Relaxed structures: P42/mnm SnO2(100) on R-3m Ba3V2O8(01-12)

3 cells of SnO2(100) on 1 of Ba3V2O8(01-12), with [01-1] along [2-1-10]; the film is strained by +1.8% and −3.1% in the plane and +1.0% along its normal. The learned potential PET-MAD placed the film on the substrate, for up to three pairs of terminations. DFT then relaxed up to 6 Å on each side of the interface, with the rest of the substrate held and the rest of the film rigid, and the same atoms of each slab alone.

The strained slab of P42/mnm SnO2(100) alone (48 O and 24 Sn atoms), relaxed in r2SCAN+rVV10:
72
Lattice="5.7508 0 0 0 7.8337 0 0 0 32" pbc="T T F"
O 1.08 2.442 6.561
O 2.997 5.054 6.561
O 4.914 7.665 6.561
Sn 0.621 0.781 7.578
Sn 2.538 3.392 7.578
Sn 4.455 6.003 7.578
O 2.49 1.464 8.436
O 4.407 4.075 8.436
O 0.573 6.686 8.435
O 5.303 1.497 9.129
O 1.469 4.108 9.129
O 3.386 6.719 9.129
Sn 3.559 0.749 10.006
Sn 5.476 3.36 10.006
Sn 1.642 5.971 10.006
O 3.764 2.586 10.916
O 5.681 5.198 10.916
O 1.847 7.809 10.916
O 0.891 2.581 11.485
O 2.808 5.192 11.485
O 4.725 7.803 11.485
Sn 0.676 0.751 12.4
Sn 2.593 3.362 12.4
Sn 4.51 5.973 12.4
O 2.352 1.558 13.353
O 4.269 4.169 13.353
O 0.435 6.78 13.353
O 5.229 1.558 13.849
O 1.395 4.169 13.849
O 3.312 6.78 13.849
Sn 3.552 0.751 14.8
Sn 5.469 3.362 14.8
Sn 1.635 5.973 14.8
O 3.791 2.559 15.749
O 5.708 5.17 15.749
O 1.874 7.781 15.749
O 0.915 2.558 16.25
O 2.832 5.169 16.25
O 4.749 7.78 16.25
Sn 0.676 0.751 17.201
Sn 2.593 3.362 17.201
Sn 4.51 5.973 17.201
O 2.352 1.558 18.154
O 4.269 4.169 18.154
O 0.435 6.78 18.154
O 5.229 1.558 18.649
O 1.395 4.169 18.649
O 3.312 6.78 18.649
Sn 3.552 0.751 19.601
Sn 5.469 3.362 19.601
Sn 1.635 5.973 19.601
O 3.768 2.581 20.513
O 5.685 5.192 20.513
O 1.851 7.804 20.513
O 0.89 2.586 21.088
O 2.807 5.197 21.088
O 4.724 7.808 21.088
Sn 0.684 0.747 21.997
Sn 2.601 3.358 21.997
Sn 4.518 5.969 21.997
O 2.425 1.498 22.874
O 4.342 4.109 22.874
O 0.508 6.721 22.874
O 5.364 1.466 23.567
O 1.53 4.077 23.567
O 3.447 6.688 23.567
Sn 3.505 0.783 24.427
Sn 5.421 3.395 24.427
Sn 1.588 6.006 24.427
O 3.974 2.44 25.45
O 0.14 5.051 25.45
O 2.057 7.662 25.45
